Relaxed point defects in Sn3N4 (Fd-3m)

Each is one defect in a periodic cell, named by the atoms that it adds and removes. Nearby atoms may have rearranged, and its site needn't be the most stable one. Unless it was free, the lattice is the bulk crystal's, which may come from another functional.

One N vacancy (N47Sn36, charge -1), loosely relaxed in r2SCAN+rVV10:
83
Lattice="-9.0163 -4.5081 4.5081 -4.5081 4.5081 9.0163 -4.5081 9.0163 -4.5081" pbc="T T T"
Sn -4.522 6.766 -2.246
N -6.711 6.839 -2.14
N -11.206 4.381 -0.13
N -4.601 6.834 -0.061
N -6.689 8.938 -0.08
Sn -2.257 2.247 -0.006
Sn -9.055 4.51 0.002
Sn -6.777 6.77 0.019
N -4.444 2.172 0.074
N -6.867 4.588 0.088
N -8.971 6.689 0.119
Sn -7.894 1.123 1.119
Sn -7.869 10.167 1.11
Sn -12.349 5.69 1.178
N -4.45 0.073 2.173
N -11.353 2.169 2.174
N -2.353 2.171 2.171
Sn -4.522 2.252 2.246
N -8.969 4.61 2.184
N -6.874 6.687 2.188
N -9.087 -0.076 2.331
Sn -11.262 0.003 2.265
Sn -2.264 -0.01 2.254
N -6.698 2.328 2.341
N -13.657 4.382 2.322
N -4.608 4.429 2.327
Sn -6.784 4.509 2.261
Sn -9.045 6.801 2.303
Sn -11.223 9.021 2.304
N -9.054 8.979 2.347
Sn -5.651 -1.141 3.386
Sn -10.147 3.367 3.381
Sn -5.639 7.899 3.371
N -9.145 -2.184 4.382
N -11.197 -0.076 4.44
N -4.596 2.331 4.411
N -6.685 4.407 4.43
Sn -9.012 -0.039 4.515
Sn -6.763 2.24 4.517
Sn -13.525 4.51 4.473
Sn -4.514 4.502 4.498
Sn -11.224 6.801 4.481
N -9.055 6.849 4.471
N -11.18 8.979 4.473
Sn -8.998 9.026 4.529
N -6.834 0.049 4.625
N -8.935 2.152 4.593
N -11.343 4.61 4.559
N -13.408 6.689 4.556
N -6.828 9.103 4.594
N -8.933 11.186 4.595
Sn -12.408 1.122 5.633
Sn -7.865 5.622 5.662
Sn -12.416 10.167 5.659
N -8.902 0.049 6.694
N -6.833 2.161 6.694
Sn -11.266 4.51 6.743
N -13.439 4.588 6.66
N -4.437 4.573 6.663
N -11.339 6.687 6.652
N -8.933 9.103 6.7
Sn -9.011 2.24 6.765
N -11.187 2.328 6.829
N -9.098 4.407 6.842
N -15.667 6.839 6.816
Sn -13.507 6.769 6.75
N -6.679 6.847 6.848
N -13.607 8.938 6.838
Sn -10.143 -1.142 7.875
Sn -5.623 3.384 7.905
Sn -10.156 7.9 7.887
N -9.116 2.33 8.931
N -11.201 4.429 8.92
N -13.588 6.834 8.926
Sn -11.282 2.252 9.006
Sn -9.029 4.501 9.013
Sn -15.773 6.765 9.005
N -11.354 0.073 9.077
N -13.453 2.172 9.084
N -6.865 4.573 9.09
N -11.356 2.171 11.175
Sn -11.273 -0.01 11.263
Sn -13.534 2.247 11.271

One interstitial Sn atom (N48Sn37, charge +4), loosely relaxed in r2SCAN+rVV10:
85
Lattice="-9.0163 -4.5081 4.5081 -4.5081 4.5081 9.0163 -4.5081 9.0163 -4.5081" pbc="T T T"
Sn -2.263 4.512 -2.249
Sn -4.49 6.788 -2.239
N -6.659 6.893 -2.145
N -11.163 4.519 -0.059
N -4.583 6.893 -0.069
Sn -2.273 2.235 -0.023
Sn -8.999 4.531 0.015
Sn -6.702 6.74 0.006
N -9.004 6.839 0.012
N -6.811 9.023 -0.007
N -4.444 2.131 0.07
N -6.839 4.609 0.084
Sn -7.87 1.107 1.146
Sn -12.393 5.684 1.142
Sn -7.563 10.431 1.46
N -2.368 2.132 2.147
N -6.873 6.696 2.144
Sn -2.196 0.004 2.191
N -11.343 2.186 2.237
Sn -4.517 2.288 2.188
N -8.932 4.608 2.176
N -9.025 9.022 2.207
N -9.087 -0.122 2.329
N -4.504 0.001 2.298
N -4.595 4.417 2.327
Sn -6.763 4.513 2.252
Sn -9.012 6.737 2.313
N -6.655 2.33 2.362
N -13.588 4.464 2.363
N -11.161 6.892 2.356
Sn -5.964 -1.421 3.057
Sn -10.132 3.4 3.406
Sn -5.654 7.915 3.362
N -9.096 -2.189 4.385
N -11.22 -0.106 4.422
N -6.689 4.417 4.42
N -9.084 6.893 4.432
N -11.16 8.972 4.444
Sn -9.065 -0.029 4.489
N -6.715 0 4.512
Sn -4.511 0.01 4.502
N -4.523 2.186 4.495
Sn -6.826 2.288 4.5
Sn -13.48 4.545 4.523
Sn -4.528 4.49 4.487
Sn -11.254 6.789 4.526
N -8.945 2.131 4.573
N -11.324 4.622 4.591
N -13.448 6.705 4.627
Sn -9 9.053 4.55
N -6.84 9.148 4.575
N -8.896 11.214 4.583
Sn -12.411 1.118 5.606
Sn -7.918 5.625 5.621
Sn -12.381 10.192 5.639
N -8.957 0.051 6.649
N -6.869 2.131 6.649
Sn -9.037 2.235 6.743
N -4.453 4.508 6.651
N -13.456 4.638 6.683
N -11.286 6.694 6.689
N -8.933 9.13 6.707
Sn -6.825 0.004 6.821
N -11.2 2.33 6.775
N -9.102 4.401 6.813
Sn -11.264 4.512 6.754
Sn -13.383 6.831 6.834
N -6.749 6.838 6.831
N -13.582 9.026 6.868
N -15.469 7.002 7.071
Sn -10.153 -1.169 7.87
Sn -5.654 3.341 7.879
Sn -10.119 7.908 7.899
Sn -11.344 2.194 8.871
N -9.138 2.319 8.936
N -11.195 4.386 8.945
N -13.512 2.144 9.028
Sn -9.036 4.478 8.97
N -13.537 6.878 9.002
N -11.381 -0.001 9.07
N -6.875 4.56 9.075
Sn -15.705 6.833 9.158
N -11.582 2.023 10.957
Sn -13.669 2.194 11.195
Sn -11.272 0.004 11.267

One interstitial Sn atom (N48Sn37, charge +2), loosely relaxed in r2SCAN+rVV10:
85
Lattice="-9.0163 -4.5081 4.5081 -4.5081 4.5081 9.0163 -4.5081 9.0163 -4.5081" pbc="T T T"
Sn -4.476 6.792 -2.263
Sn -6.693 9.061 -2.27
N -6.694 6.85 -2.19
N -11.166 4.439 -0.113
N -4.555 6.854 -0.095
N -6.579 8.949 -0.096
Sn -2.258 2.275 0.017
Sn -8.997 4.473 0.034
N -8.918 6.686 -0.019
Sn -6.696 6.761 0.012
N -4.438 2.201 0.11
N -6.834 4.605 0.086
Sn -12.366 5.673 1.079
Sn -7.865 1.112 1.17
Sn -7.751 10.194 1.172
N -4.422 0.001 2.173
N -11.334 2.195 2.182
N -2.364 2.19 2.194
N -8.941 4.607 2.178
N -6.858 6.704 2.162
Sn -11.268 0.02 2.269
Sn -4.513 2.342 2.256
N -13.554 4.461 2.311
Sn -6.771 4.527 2.257
N -4.609 4.479 2.34
Sn -9.007 6.758 2.301
N -11.167 6.865 2.317
Sn -4.985 -2.094 2.403
N -9.107 -0.061 2.355
N -6.678 2.346 2.385
N -9.076 8.962 2.354
Sn -10.159 3.412 3.39
Sn -5.646 7.916 3.374
Sn -5.06 -0.145 4.312
N -9.111 -2.138 4.445
N -11.211 -0.07 4.44
N -6.73 4.474 4.438
N -11.072 8.85 4.38
Sn -9.071 0.035 4.531
N -4.62 2.367 4.465
Sn -13.478 4.523 4.498
Sn -4.573 4.539 4.518
Sn -11.235 6.723 4.499
N -9.075 6.828 4.451
Sn -8.939 9.002 4.51
N -9.013 2.222 4.626
Sn -6.878 2.371 4.576
N -11.339 4.599 4.616
N -13.42 6.726 4.616
N -6.806 9.126 4.598
N -8.924 11.193 4.588
N -6.999 0.22 4.706
Sn -12.159 10.017 5.518
Sn -12.407 1.133 5.626
Sn -7.901 5.65 5.677
N -13.444 4.607 6.688
N -4.496 4.595 6.692
N -11.343 6.728 6.685
N -8.936 9.123 6.677
Sn -6.84 0.031 6.82
N -8.993 0.118 6.754
N -6.914 2.215 6.782
Sn -9.071 2.273 6.785
Sn -11.288 4.535 6.793
Sn -13.488 6.772 6.778
N -13.594 9.146 6.825
N -11.213 2.352 6.852
N -9.123 4.432 6.875
N -15.629 6.868 6.879
N -6.708 6.864 6.87
Sn -10.169 -1.12 7.927
Sn -5.646 3.402 7.934
Sn -10.124 7.922 7.903
N -13.572 6.847 8.937
Sn -11.399 2.23 8.955
N -11.192 4.407 8.956
Sn -9.02 4.564 8.997
N -11.41 0.057 9.09
N -13.522 2.187 9.107
N -6.854 4.618 9.114
Sn -15.75 6.784 9.053
N -9.104 2.325 9.175
N -11.448 2.095 11.107
Sn -11.381 -0.053 11.251
Sn -13.562 2.28 11.295
